Relaxed surfaces of KMo2O4 (P-1)

Miller indices refer to the conventional cell with roughly a = 5.8 Å, b = 5.0 Å, c = 6.7 Å, alpha = 82.8°, beta = 77.5°, gamma = 90.0°. A slab's termination, or an adsorbate's site, needn't be the most stable one. Unless it was free, the lattice is the bulk crystal's, which may come from another functional.

A (001) slab (4 K, 8 Mo and 16 O atoms), relaxed in r2SCAN:
28
Lattice="4.9494 0 0 0.0228 5.7789 0 0 0 28.7091" pbc="T T F"
K 2.471 3.585 8.066
O 4.531 0.724 9.605
O 4.496 3.609 9.669
O 2.034 2.167 10.046
O 2.055 5.062 10.013
Mo 3.918 2.106 10.985
Mo 3.926 5.121 10.977
Mo 1.024 0.718 11.094
Mo 1.011 3.637 11.132
O 2.926 3.624 12.048
O 2.888 0.726 12.149
O 0.437 2.17 12.434
O 0.468 5.081 12.448
K 2.204 2.2 14.32
K 3.672 5.053 14.389
O 0.458 2.172 16.261
O 0.489 5.083 16.275
O 2.966 0.748 16.56
O 2.95 3.629 16.661
Mo 4.829 0.755 17.615
Mo 4.865 3.616 17.578
Mo 1.95 2.132 17.732
Mo 1.958 5.146 17.724
O 3.821 2.191 18.696
O 3.842 5.086 18.663
O 1.38 3.644 19.04
O 1.322 0.75 19.104
K 3.405 3.667 20.643

A (011) slab (6 K, 12 Mo and 24 O atoms), relaxed in r2SCAN:
42
Lattice="5.779 0 0 1.4576 7.7572 0 0 0 26.9469" pbc="T T F"
K 3.392 1.034 7.733
O 2.108 5.895 7.944
O 5.001 6.237 7.985
Mo 6.311 4.71 8.229
O 2.184 3.403 8.278
Mo 3.79 4.768 8.253
O 5.029 3.096 8.384
O 0.76 1.627 10.231
O 3.664 4.61 10.18
O 6.446 4.568 10.152
O 3.585 1.529 10.28
Mo 2.202 3.048 10.434
Mo 5.03 2.972 10.452
K 2.134 6.88 10.516
K 5.053 6.085 12.084
Mo 0.744 2.102 12.26
Mo 3.573 2.08 12.265
O 2.172 3.589 12.398
O 5.038 3.489 12.466
O 2.163 0.583 12.565
O 5.042 0.626 12.583
O 0.717 1.958 14.364
O 3.596 2.002 14.382
O 5.045 6.753 14.549
O 2.179 6.853 14.481
Mo 2.186 0.505 14.682
Mo 5.015 0.483 14.687
K 2.164 4.257 14.862
K 5.083 3.462 16.431
Mo 5.015 7.294 16.513
Mo 2.187 7.37 16.495
O 4.999 0.958 16.716
O 2.175 1.056 16.667
O 3.553 5.733 16.767
O 6.55 5.774 16.795
O 2.188 7.246 18.563
Mo 3.427 5.574 18.694
Mo 6.685 5.632 18.718
O 5.032 6.939 18.669
O 2.216 4.105 18.962
O 5.109 4.448 19.003
K 2.367 1.551 19.214

A (021) slab (10 K, 20 Mo and 40 O atoms), relaxed in r2SCAN:
70
Lattice="5.779 0 0 2.9347 13.601 0 0 0 26.6139" pbc="T T F"
O 5.101 0.959 6.972
K 3.568 11.104 7.644
O 2.196 1.967 7.745
O 2.194 8.921 8.055
O 5.037 8.933 8.063
Mo 0.653 0.967 8.317
Mo 3.751 0.966 8.292
O 2.162 6.32 8.8
O 5.076 6.317 8.801
Mo 3.624 7.712 8.808
Mo 6.505 7.751 8.758
O 8.007 13.142 9.037
O 5.135 13.336 8.994
K 6.449 10.972 9.297
K 2.137 3.888 9.738
O 0.703 1.445 10.297
O 3.676 1.519 10.271
O 3.62 8.626 10.55
O 6.511 8.744 10.503
Mo 2.085 7.198 10.772
Mo 5.157 7.196 10.762
Mo 5.037 0.143 11.088
Mo 2.237 0.191 11.073
O 3.706 12.39 11.332
O 6.507 5.766 11.431
O 3.627 5.935 11.413
O 6.546 12.302 11.421
K 5 3.536 11.649
K 3.645 10.082 12.629
O 2.22 1.324 12.781
O 2.139 7.669 12.79
O 5.112 7.716 12.777
O 5.056 1.247 12.855
Mo 6.541 13.431 13.124
Mo 3.714 13.49 13.084
Mo 6.477 6.337 13.53
Mo 3.65 6.397 13.49
O 5.036 4.903 13.833
O 2.2 4.979 13.759
O 5.079 12.111 13.837
O 8.052 12.158 13.824
K 6.546 9.746 13.985
K 2.256 2.691 14.965
O 3.629 0.292 15.201
O 0.749 0.461 15.183
O 3.645 7.526 15.193
O 6.484 7.438 15.282
Mo 5.019 6.036 15.541
Mo 2.219 6.084 15.526
Mo 8.105 12.63 15.842
Mo 5.034 12.632 15.852
O 3.68 11.084 16.111
O 6.57 11.202 16.064
O 3.58 4.708 16.343
O 6.553 4.782 16.316
K 5.119 2.339 16.876
K 3.741 8.856 17.317
O 5.056 6.492 17.62
O 2.184 6.686 17.577
Mo 6.567 12.116 17.806
O 5.115 13.511 17.813
O 8.029 13.508 17.814
Mo 3.685 12.077 17.855
Mo 3.505 5.261 18.322
Mo 6.603 5.26 18.297
O 5.153 10.894 18.551
O 7.997 10.907 18.559
O 5.06 4.259 18.868
K 6.623 8.724 18.97
O 2.156 5.268 19.642

A (013) slab (12 K, 24 Mo and 48 O atoms), relaxed in r2SCAN:
84
Lattice="5.779 0 0 1.4185 15.4391 0 0 0 29.7117" pbc="T T F"
K 3.52 1.125 7.836
O 0.767 4.54 8.21
O 3.677 4.494 8.222
Mo 2.223 5.411 9.282
Mo 5.112 5.475 9.277
O 5.128 2.171 9.453
O 2.203 2.3 9.591
O 0.791 6.772 9.717
O 3.639 6.777 9.697
K 5.127 11.932 9.912
Mo 0.675 3.584 10.134
Mo 3.755 3.583 10.15
O 2.226 15.22 10.172
O 5.068 15.293 10.204
Mo 5.173 0.872 11.148
O 2.216 4.662 11.107
Mo 2.169 0.935 11.18
O 5.109 4.777 11.165
K 2.19 8.377 11.291
O 3.676 13.125 11.566
O 6.48 13.171 11.61
O 0.718 2.313 11.814
O 3.702 2.251 11.757
K 5.056 7.128 12.109
Mo 2.211 14.499 12.122
Mo 5.025 14.574 12.155
O 5.078 10.667 12.253
O 2.178 10.805 12.314
O 5.113 0.131 13.094
O 2.175 0.227 13.116
Mo 3.695 11.849 13.242
Mo 6.451 11.869 13.243
K 2.2 3.866 13.52
O 6.542 8.646 13.715
O 3.589 8.675 13.747
O 2.191 13.191 13.785
O 5.045 13.288 13.873
K 5.099 2.563 14.146
Mo 5.078 10.028 14.234
Mo 2.144 10.093 14.266
O 2.197 6.312 14.505
O 5.042 6.317 14.53
O 3.633 11.145 15.182
O 6.477 11.15 15.207
Mo 0.752 7.369 15.446
Mo 3.597 7.434 15.478
K 3.576 14.899 15.566
O 3.629 4.174 15.839
O 0.705 4.271 15.926
O 2.132 8.816 15.997
O 5.086 8.787 15.965
K 6.474 13.596 16.192
Mo 2.224 5.593 16.469
Mo 4.979 5.614 16.469
O 5.081 1.796 16.596
O 2.143 1.892 16.618
O 0.718 6.657 17.398
O 3.597 6.795 17.458
Mo 3.649 2.888 17.556
Mo 0.685 2.963 17.59
K 3.618 10.334 17.602
O 2.178 15.149 17.898
O 4.972 15.211 17.955
O 2.195 4.291 18.102
O 4.998 4.337 18.146
K 6.484 9.085 18.421
Mo 5.087 1.088 18.532
O 3.565 12.685 18.547
Mo 2.083 1.151 18.564
O 6.459 12.8 18.605
O 0.67 2.243 19.54
O 3.606 2.169 19.508
Mo 2.221 13.879 19.578
Mo 4.92 13.879 19.562
K 3.547 5.53 19.799
O 2.105 10.69 19.995
O 5.036 10.685 20.015
O 6.471 15.162 20.121
O 3.547 15.291 20.259
Mo 3.562 11.987 20.435
Mo 6.452 12.051 20.429
O 2.129 12.922 21.502
O 4.998 12.968 21.489
K 3.736 0.898 21.876

A (2-11) slab (10 K, 20 Mo and 40 O atoms), relaxed in r2SCAN:
70
Lattice="8.8797 0 0 -1.5319 8.823 0 0 0 26.9291" pbc="T T F"
K 7.653 4.769 7.764
O 6.947 7.21 7.925
O 1.249 0.688 8.12
O 3.364 2.691 8.123
O 5.04 4.997 8.198
Mo 8.328 0.133 8.796
Mo 1.536 2.548 8.824
Mo 3.145 4.514 8.81
Mo 5.22 6.935 8.842
O 6.257 0.083 8.995
O 1.08 4.545 8.97
O 8.354 2.19 9.072
O 3.249 6.541 9.101
K 5.705 2.576 9.413
K 1.474 8.349 9.683
O 2.073 1.9 10.592
O 3.755 4.233 10.614
O 5.792 6.291 10.587
O -1.436 8.677 10.58
Mo 1.695 3.953 10.872
Mo 5.379 8.345 10.89
Mo 0.082 1.958 11.22
Mo 3.794 6.335 11.254
O 6.947 1.524 11.55
O 1.776 5.947 11.512
O -0.273 3.947 11.558
O 3.429 8.339 11.573
K -0.771 6.496 11.967
K 4.904 3.132 12.7
O 2.183 3.646 12.871
O 5.87 8.051 12.893
O 0.666 1.205 13.027
O 4.381 5.635 13.089
Mo 0.22 3.195 13.414
Mo 3.898 7.6 13.427
Mo 7.57 1.222 13.515
Mo 2.361 5.64 13.502
O 1.877 7.605 13.841
O 7.124 3.212 13.903
O 0.389 5.189 14.037
O 5.608 0.771 14.058
K 2.886 1.285 14.229
K 7.029 6.744 14.962
O 8.063 0.47 15.372
O 0.843 2.893 15.379
O 2.829 4.901 15.356
O 4.482 7.293 15.417
Mo 7.708 2.459 15.709
Mo 2.465 6.905 15.675
Mo 0.879 4.895 16.039
Mo 6.095 0.464 16.057
O 4.035 0.184 16.315
O 5.717 2.517 16.337
O 7.695 4.563 16.349
O 0.466 6.949 16.342
K 4.785 4.891 17.246
K 2.086 1.841 17.516
O 3.009 6.699 17.828
O 8.316 2.227 17.857
O 1.533 4.334 17.935
O 5.179 8.694 17.96
Mo 6.254 1.869 18.105
Mo -0.538 4.284 18.133
Mo 1.039 6.305 18.087
Mo 3.114 8.726 18.119
O 1.219 8.243 18.731
O 4.427 1.726 18.806
O 6.541 3.729 18.809
O -0.689 6.03 19.004
K -1.395 8.471 19.165

A (11-1) slab (8 K, 16 Mo and 32 O atoms), relaxed in r2SCAN:
56
Lattice="7.5939 0 0 -2.6758 8.5458 0 0 0 27.0846" pbc="T T F"
O -1.894 7.301 6.693
O 6.744 0.843 8.148
Mo 4.927 7.587 8.209
K 3.182 3.699 8.476
O 3.453 6.383 8.714
O 4.034 1.216 9.038
Mo 2.621 8.135 8.975
O 0.872 7.249 9.364
O 1.365 2.127 9.684
Mo 2.364 0.302 9.854
K -0.626 4.844 9.869
Mo -0.159 0.782 10.07
O -1.836 7.422 10.071
O 6.235 2.414 10.622
O 3.038 8.334 10.828
Mo 4.428 1.488 11.146
O 3.54 3.358 11.087
Mo 2.059 2.024 11.607
O 2.942 0.174 11.788
K 1.486 6.393 11.859
O 0.866 3.73 12.029
O 0.327 1.082 12.145
K 4.646 6.876 12.441
O 5.809 4.581 12.486
Mo -0.857 2.739 12.629
O 5.237 1.406 13.022
Mo 4.311 3.252 12.995
O 3.058 4.874 13.485
O 2.497 2.279 13.6
Mo 1.244 3.901 14.09
O 0.318 5.747 14.063
Mo -1.182 4.414 14.456
K 0.909 0.277 14.643
O -0.255 2.572 14.599
O 5.228 6.072 14.939
O 4.689 3.423 15.056
K 4.069 0.761 15.226
O 2.613 6.979 15.297
Mo 3.496 5.129 15.477
Mo 1.127 5.666 15.938
O 2.015 3.795 15.998
O -0.159 7.365 16.257
O -0.68 4.739 16.462
Mo -1.88 6.372 17.015
O 4.715 8.277 17.014
K 6.18 2.309 17.215
Mo 3.191 6.852 17.231
O 4.19 5.026 17.401
O 2.007 8.45 17.72
O 1.521 5.938 18.046
Mo 0.258 7.564 18.109
O 2.101 0.771 18.371
K 2.373 3.454 18.609
O -1.189 6.31 18.936
Mo -2.048 8.113 18.876
O 4.773 8.398 20.392

A (010) slab (6 K, 12 Mo and 24 O atoms), relaxed in r2SCAN:
42
Lattice="5.779 0 0 1.4772 6.6758 0 0 0 29.7245" pbc="T T F"
O 0.75 0.603 7.8
O 3.594 0.658 7.812
K 3.745 3.145 8.461
Mo 6.537 6.615 8.916
Mo 3.641 6.636 8.967
O 5.09 5.313 9.524
O 2.205 5.311 9.571
O 5.051 1.55 10.105
O 2.189 1.47 10.23
Mo 0.629 0.24 10.992
Mo 3.715 0.207 11.002
K 2.124 3.573 11.703
O 3.63 5.988 12.076
O 6.556 5.827 12.161
O 3.645 1.41 12.722
O 0.704 1.487 12.689
K 5.004 3.816 13.146
Mo 2.135 0.473 13.85
Mo 5.101 0.459 13.854
O 2.213 5.878 14.613
O 5.087 5.92 14.6
O 2.209 2.087 15.124
O 5.082 2.13 15.111
Mo 0.717 0.872 15.87
Mo 3.683 0.858 15.875
K 2.292 4.192 16.579
O 6.591 6.521 17.035
O 3.65 6.597 17.002
O 3.666 2.019 17.649
O 0.74 2.18 17.563
K 5.171 4.435 18.021
Mo 2.103 1.124 18.723
Mo 5.189 1.092 18.732
O 5.106 6.537 19.495
O 2.244 6.457 19.62
O 2.205 2.694 20.201
O 5.09 2.696 20.153
Mo 0.759 1.392 20.809
Mo 3.654 1.372 20.757
K 3.55 4.862 21.264
O 2.224 0.674 21.913
O 5.068 0.728 21.925

A (212) slab (10 K, 20 Mo and 40 O atoms), relaxed in r2SCAN:
70
Lattice="7.9418 0 0 -3.7135 10.6326 0 0 0 27.3103" pbc="T T F"
O 4.084 9.938 7.793
O 0.967 5.157 7.909
O 0.753 2.111 7.979
O 3.168 7.257 8.096
K 5.679 6.34 8.395
Mo 0.916 3.612 9.026
Mo -0.046 0.647 9.213
Mo 2.075 6.057 9.172
Mo 3.314 8.93 9.24
O 1.672 0.191 9.98
O 3.79 5.396 9.99
O 2.426 2.902 10.205
O 4.794 8.166 10.189
O -0.205 2.415 10.319
O 1.923 7.756 10.262
O 0.549 5.289 10.392
O 2.664 10.555 10.353
K 4.898 2.269 10.546
K -0.018 9.538 10.542
Mo 2.324 4.657 11.23
Mo 4.473 9.922 11.294
Mo 1.409 1.594 11.512
Mo 3.581 6.888 11.527
K -1.13 4.29 12.153
O 3.259 1.045 12.298
O 5.353 6.337 12.346
O 3.909 3.892 12.42
O -1.905 9.202 12.44
O 1.282 3.374 12.599
O 3.352 8.682 12.584
O 2.159 6.026 12.75
O 0.05 0.745 12.76
K 0.712 8.036 13.128
Mo 1.866 0.275 13.653
Mo 2.858 2.559 13.653
Mo 3.952 5.569 13.657
Mo 4.944 7.853 13.658
K 6.098 0.093 14.182
O 4.651 2.102 14.56
O -1.183 7.383 14.551
O 5.527 4.755 14.711
O -0.256 10.079 14.726
O 2.901 4.237 14.89
O -2.941 9.559 14.87
O 1.457 1.791 14.964
O 3.55 7.084 15.012
K -0.003 3.839 15.157
Mo 3.229 1.24 15.784
Mo 5.4 6.535 15.798
Mo -1.377 8.839 16.016
Mo 4.485 3.471 16.081
K 1.912 5.86 16.765
K 3.114 9.223 16.769
O 6.261 2.839 16.918
O 4.887 0.372 17.048
O -0.927 5.713 16.991
O 0.432 8.206 16.957
O 4.383 5.226 17.105
O -1.699 10.595 17.121
O 3.02 2.733 17.321
O 5.138 7.937 17.33
Mo 4.735 2.071 18.139
Mo -1.086 7.482 18.098
Mo -0.218 9.831 18.071
Mo 5.894 4.516 18.284
K 1.131 1.788 18.915
O 3.642 0.871 19.215
O -1.885 6.018 19.331
O 5.842 2.971 19.401
O -0.988 8.823 19.517

A (10-1) slab (6 K, 12 Mo and 24 O atoms), relaxed in r2SCAN:
42
Lattice="4.9494 0 0 -0.9266 9.8163 0 0 0 26.7304" pbc="T T F"
O 2.767 0.79 7.228
K 0.856 7.061 7.679
O -0.554 9.279 7.914
Mo 1.136 1.262 8.16
O 4.642 2.407 8.739
Mo 3.864 0.574 8.903
O 1.984 8.626 9.227
O 2.08 1.404 9.813
O -0.426 7.286 9.923
Mo 0.114 9.282 9.913
K 2.929 3.943 10.37
O 4.435 0.401 10.876
Mo 3.006 8.187 11.013
O 1.991 6.4 11.083
O 1.117 8.929 11.688
O -0.406 5.154 11.881
Mo 0.133 7.106 11.891
K 1.257 1.736 12.445
Mo 3.019 6.188 12.869
O 3.699 8.139 12.962
O 2.003 4.293 13.093
O 1.139 6.8 13.638
O 4.392 2.955 13.768
Mo 0.123 4.906 13.861
K 1.885 9.358 14.285
Mo 3.009 3.987 14.839
O 3.548 5.939 14.85
O 2.025 2.164 15.042
O 1.151 4.694 15.647
Mo 0.135 2.906 15.717
O 4.583 0.876 15.855
K 0.212 7.15 16.36
Mo 3.028 1.811 16.818
O 3.568 3.807 16.807
O 1.062 9.689 16.917
O 1.158 2.467 17.503
Mo 0.205 0.703 17.828
O 3.45 8.686 17.991
Mo 2.932 0.015 18.571
O 3.696 1.814 18.817
K 2.286 4.033 19.051
O 1.302 0.487 19.503

A (111) slab (6 K, 12 Mo and 24 O atoms), relaxed in r2SCAN:
42
Lattice="7.893 0 0 4.2889 6.6841 0 0 0 26.9194" pbc="T T F"
O 7.264 1.342 7.727
Mo 0.56 0.097 8.744
O 5.43 3.237 8.885
O 6.646 5.969 9.206
O 3.592 5.407 9.381
K 3.442 1.777 9.468
Mo 6.973 2.011 9.505
Mo 5.435 4.705 10.091
K 8.986 5.181 10.052
O 0.968 1.411 10.166
O 5.747 0.921 10.521
O 7.062 3.484 10.855
Mo 11.869 6.672 11.035
O 4.274 3.324 11.402
O 5.542 5.639 11.931
Mo 5.819 2.278 12.272
O 10.72 5.511 12.349
O 7.578 1.292 12.728
O 4.451 1.018 13.084
K 8.688 3.889 13.141
Mo 4.469 4.294 13.093
Mo 6.243 0.267 13.827
K 2.024 0.671 13.778
O 6.262 3.542 13.835
O 3.134 3.269 14.191
Mo 4.894 2.282 14.647
O 4.282 5.733 14.57
O 9.459 5.605 14.988
O 6.438 1.236 15.517
Mo 3.132 4.572 15.885
O 3.651 1.076 16.064
O 4.966 3.64 16.398
O 9.744 3.15 16.754
Mo 9.567 6.539 16.829
K 6.015 6.063 16.868
Mo 3.739 2.549 17.414
K 7.27 2.784 17.452
O 11.409 5.837 17.539
O 8.355 5.275 17.713
O 5.282 1.323 18.034
Mo 10.152 4.463 18.176
O 3.449 3.218 19.193

A (111) slab (10 K, 20 Mo and 40 O atoms), relaxed in r2SCAN:
70
Lattice="7.893 0 0 4.2889 6.6841 0 0 0 34.0921" pbc="T T F"
O 7.13 1.296 7.727
Mo 0.473 0.098 8.735
O 5.37 3.238 8.873
O 6.576 5.978 9.157
K 3.364 1.795 9.376
O 3.532 5.386 9.371
Mo 6.898 1.998 9.501
Mo 5.39 4.717 10.058
K 8.917 5.218 10.076
O 8.782 1.411 10.161
O 5.658 0.925 10.508
O 7.038 3.498 10.834
Mo 11.789 6.664 11.041
O 4.219 3.281 11.392
O 5.513 5.665 11.881
Mo 5.777 2.339 12.232
O 10.738 5.447 12.362
O 7.421 1.246 12.7
Mo 4.486 4.308 13.038
O 4.632 0.92 13.093
K 8.735 3.759 13.07
K 2.096 0.691 13.696
O 6.282 3.608 13.755
Mo 6.255 0.052 14.088
O 3.206 3.254 14.144
O 4.428 5.721 14.536
Mo 4.995 2.294 14.619
O 9.243 5.402 15.002
O 6.649 1.422 15.561
Mo 3.114 4.668 15.791
O 3.86 1.118 15.942
O 4.862 3.551 16.295
Mo 5.494 0.009 16.47
O 2.065 3.174 16.742
K 6.13 6.031 16.748
K 7.401 3.089 17.344
O 11.467 5.946 17.351
Mo 3.748 2.428 17.622
O 8.669 5.569 17.797
O 5.383 1.318 18.15
Mo 10.417 4.452 18.301
O 2.594 1.014 18.531
O 4.289 3.718 19.09
Mo 4.247 0.142 19.473
O 9.104 3.399 19.557
O 10.325 5.866 19.948
Mo 2.987 2.384 20.004
O 7.249 5.512 20.337
K 7.147 1.745 20.396
O 4.611 1.516 20.999
K 4.797 5.362 21.022
Mo 9.045 4.812 21.054
O 1.821 1.19 21.392
O 2.794 3.673 21.73
Mo 3.466 0.097 21.86
O 8.019 3.456 22.211
O 9.312 5.84 22.7
Mo 1.743 2.456 23.051
O 6.494 5.622 23.258
O 3.584 1.511 23.584
O 8.354 1.025 23.931
K 4.615 3.902 24.016
Mo 8.142 4.403 24.034
Mo 2.344 0.438 24.591
K 5.878 0.642 24.716
O 9.999 3.735 24.721
O 6.955 3.143 24.936
O 8.162 5.882 25.219
Mo 8.77 2.339 25.357
O 2.113 1.14 26.365

A (102) slab (8 K, 16 Mo and 32 O atoms), relaxed in r2SCAN:
56
Lattice="4.9494 0 0 -0.8581 12.0604 0 0 0 29.8245" pbc="T T F"
O 3.78 8.264 8.046
K 2.647 0.015 8.132
O 1.239 9.632 8.763
Mo 0.306 8.056 9.23
O 3.619 10.866 9.43
Mo 3.023 8.907 9.758
O 1.901 7.161 9.968
O 1.168 11.954 10.512
Mo 0.176 10.152 10.616
O 4.56 1.363 10.897
K 2.598 4.627 10.987
O -0.476 8.2 11.051
O 2.058 9.642 11.403
Mo 3.066 11.526 11.36
O 2.04 2.356 12.033
Mo 1.032 0.603 12.171
O -0.354 10.711 12.505
O 4.488 3.777 12.551
K 1.42 7.304 12.652
Mo 3.915 1.784 12.805
O 2.039 12.055 13.07
O 2.065 4.843 13.598
Mo 1.012 3.032 13.781
O 0.437 1.073 14.069
O -0.392 6.216 14.128
K 2.866 9.646 14.177
O 2.916 2.497 14.532
Mo 3.93 4.306 14.47
O 2.079 7.167 15.292
Mo 1.065 5.358 15.355
K 2.129 0.018 15.647
O 0.437 3.448 15.697
O -0.391 8.592 15.756
Mo 3.983 6.632 16.043
O 2.93 4.821 16.227
O 2.098 9.669 16.755
Mo 1.08 7.88 17.019
K 3.575 2.36 17.173
O 0.508 5.887 17.273
O -0.458 11.014 17.32
Mo 3.964 9.061 17.654
O 2.955 7.308 17.792
O 2.938 0.022 18.421
Mo 1.071 10.198 18.464
O 0.522 1.464 18.774
K 2.397 5.037 18.837
O 0.435 8.301 18.928
Mo 3.961 11.573 19.209
O 2.969 9.771 19.313
O 3.094 2.503 19.856
Mo 1.972 0.757 20.067
O 0.518 10.858 20.395
Mo 4.689 1.608 20.594
O 3.756 0.032 21.062
K 2.348 9.649 21.693
O 1.215 1.4 21.779
